Relaxed crystal structures

Li2NiGa3 (P-3m1), relaxed in r2SCAN:
{"group": "P-3m1", "cell": {"a": 4.208, "c": 5.118}, "sites": [["Ni", "1a", 0, 0, 0], ["Ga", "1b", 0, 0, 0.5], ["Ga", "2d", "1/3", "2/3", 0.1633], ["Li", "2d", "1/3", "2/3", 0.6775]]}

Li2CoGa (I-4m2), relaxed in r2SCAN:
{"group": "I-4m2", "cell": {"a": 4.038, "c": 6.401}, "sites": [["Li", "2a", 0, 0, 0], ["Li", "2c", 0, 0.5, 0.25], ["Co", "2b", 0, 0, 0.5], ["Ga", "2d", 0, 0.5, 0.75]]}

HfGa (P4/mmm), relaxed in r2SCAN:
{"group": "P4/mmm", "cell": {"a": 2.99, "c": 4.038}, "sites": [["Hf", "1a", 0, 0, 0], ["Ga", "1d", 0.5, 0.5, 0.5]]}

MoGaAl4 (P6322), relaxed in r2SCAN:
{"group": "P6_322", "cell": {"a": 4.885, "c": 8.833}, "sites": [["Mo", "2c", "1/3", "2/3", 0.25], ["Al", "2d", "1/3", "2/3", 0.75], ["Ga", "2b", 0, 0, 0.25], ["Al", "6g", 0.3382, 0, 0]]}

NbTcGa2Al8 (P312), relaxed in r2SCAN:
{"group": "P312", "cell": {"a": 4.918, "c": 8.794}, "sites": [["Nb", "1c", "1/3", "2/3", 0], ["Ga", "1a", 0, 0, 0], ["Ga", "1e", "2/3", "1/3", 0], ["Tc", "1f", "2/3", "1/3", 0.5], ["Al", "1b", 0, 0, 0.5], ["Al", "1d", "1/3", "2/3", 0.5], ["Al", "6l", 0.3407, 0.008, 0.252]]}

MgTcGaAl3 (P6322), relaxed in r2SCAN:
{"group": "P6_322", "cell": {"a": 4.95, "c": 8.671}, "sites": [["Tc", "2c", "1/3", "2/3", 0.25], ["Ga", "2d", "1/3", "2/3", 0.75], ["Mg", "2b", 0, 0, 0.25], ["Al", "6g", 0.3521, 0, 0]]}

Mo2Ga3Al7 (P321), relaxed in r2SCAN:
{"group": "P321", "cell": {"a": 4.887, "c": 8.808}, "sites": [["Mo", "2d", "1/3", "2/3", 0.2501], ["Al", "2d", "1/3", "2/3", 0.7496], ["Al", "2c", 0, 0, 0.2491], ["Ga", "3e", 0.3408, 0, 0], ["Al", "3f", 0.6634, 0, 0.5]]}

Mo4Ga3Al17 (P321), relaxed in r2SCAN:
{"group": "P321", "cell": {"a": 4.878, "c": 17.655}, "sites": [["Mo", "2d", "1/3", "2/3", 0.125], ["Mo", "2d", "1/3", "2/3", 0.6251], ["Al", "2d", "1/3", "2/3", 0.8747], ["Al", "2d", "1/3", "2/3", 0.375], ["Al", "2c", 0, 0, 0.1245], ["Al", "2c", 0, 0, 0.375], ["Ga", "3e", 0.3413, 0, 0], ["Al", "6g", 0.6627, -0.0005, 0.2499], ["Al", "3f", 0.3376, 0, 0.5]]}

Mo4Ga3Al17 (R32), relaxed in r2SCAN:
{"group": "R32", "cell": {"a": 4.917, "c": 52.245}, "sites": [["Mo", "6c", 0, 0, 0.1249], ["Mo", "6c", 0, 0, 0.375], ["Al", "6c", 0, 0, 0.0401], ["Al", "6c", 0, 0, 0.2096], ["Al", "6c", 0, 0, 0.2903], ["Al", "6c", 0, 0, 0.4595], ["Ga", "9d", 0.3496, 0, 0], ["Al", "9e", 0.3449, 0, 0.5], ["Al", "18f", 0.6553, 0, 0.2501]]}

MgTcGaAl3 (P6322), relaxed in r2SCAN:
{"group": "P6_322", "cell": {"a": 4.907, "c": 8.823}, "sites": [["Tc", "2c", "1/3", "2/3", 0.25], ["Mg", "2d", "1/3", "2/3", 0.75], ["Ga", "2b", 0, 0, 0.25], ["Al", "6g", 0.3364, 0, 0]]}

TaGaAl2 (I4/mmm), relaxed in PBEsol:
{"group": "I4/mmm", "cell": {"a": 3.804, "c": 8.587}, "sites": [["Ta", "2a", 0, 0, 0], ["Ga", "2b", 0, 0, 0.5], ["Al", "4d", 0, 0.5, 0.25]]}

Nb2Ga3Al5Si2 (P321), relaxed in PBEsol:
{"group": "P321", "cell": {"a": 4.914, "c": 8.895}, "sites": [["Nb", "2d", "1/3", "2/3", 0.2484], ["Si", "2d", "1/3", "2/3", 0.7445], ["Al", "2c", 0, 0, 0.2491], ["Ga", "3e", 0.3374, 0, 0], ["Al", "3f", 0.6625, 0, 0.5]]}

MoGaAl4 (C2221), relaxed in r2SCAN:
{"group": "C222_1", "cell": {"a": 4.86, "b": 8.468, "c": 8.832}, "sites": [["Mo", "4b", 0, 0.3337, 0.25], ["Al", "4b", 0, 0.6684, 0.25], ["Al", "4b", 0, 0.0018, 0.25], ["Ga", "4a", 0.34, 0, 0], ["Al", "8c", 0.8327, 0.1688, -0.0001]]}

Sc2GaN (P63/mmc), relaxed in PBEsol:
{"group": "P6_3/mmc", "cell": {"a": 3.187, "c": 14.01}, "sites": [["Sc", "4f", "1/3", "2/3", 0.0869], ["Ga", "2d", "1/3", "2/3", 0.75], ["N", "2a", 0, 0, 0]]}

Mo4Ga3Al17 (C2), relaxed in PBEsol:
{"group": "C2", "cell": {"a": 8.467, "b": 4.867, "c": 17.639, "beta": 90.04}, "sites": [["Ga", "2a", 0, 0.34, 0], ["Al", "4c", 0.1691, 0.8311, -0.0001], ["Mo", "4c", 0.3338, -0.001, 0.1249], ["Al", "4c", 0.6685, -0.001, 0.1251], ["Al", "4c", 0.002, -0.001, 0.125], ["Ga", "4c", 0.0004, 0.6572, 0.25], ["Al", "4c", 0.1697, 0.1665, 0.2501], ["Al", "4c", 0.8312, 0.1669, 0.25], ["Mo", "4c", 0.6667, -0.001, 0.375], ["Al", "4c", 0.3326, -0.0009, 0.3751], ["Al", "4c", 0.9993, -0.0014, 0.375], ["Al", "2b", 0, 0.337, 0.5], ["Al", "4c", 0.1689, 0.8304, 0.5]]}

NbMo2TcGa3Al17 (P312), relaxed in r2SCAN:
{"group": "P312", "cell": {"a": 4.899, "c": 17.581}, "sites": [["Nb", "1c", "1/3", "2/3", 0], ["Ga", "1e", "2/3", "1/3", 0], ["Al", "1a", 0, 0, 0], ["Mo", "2i", "2/3", "1/3", 0.2533], ["Ga", "2h", "1/3", "2/3", 0.2516], ["Al", "2g", 0, 0, 0.2506], ["Tc", "1d", "1/3", "2/3", 0.5], ["Al", "1f", "2/3", "1/3", 0.5], ["Al", "1b", 0, 0, 0.5], ["Al", "6l", 0.3384, 0.0061, 0.1269], ["Al", "6l", 0.6592, -0.0037, 0.376]]}
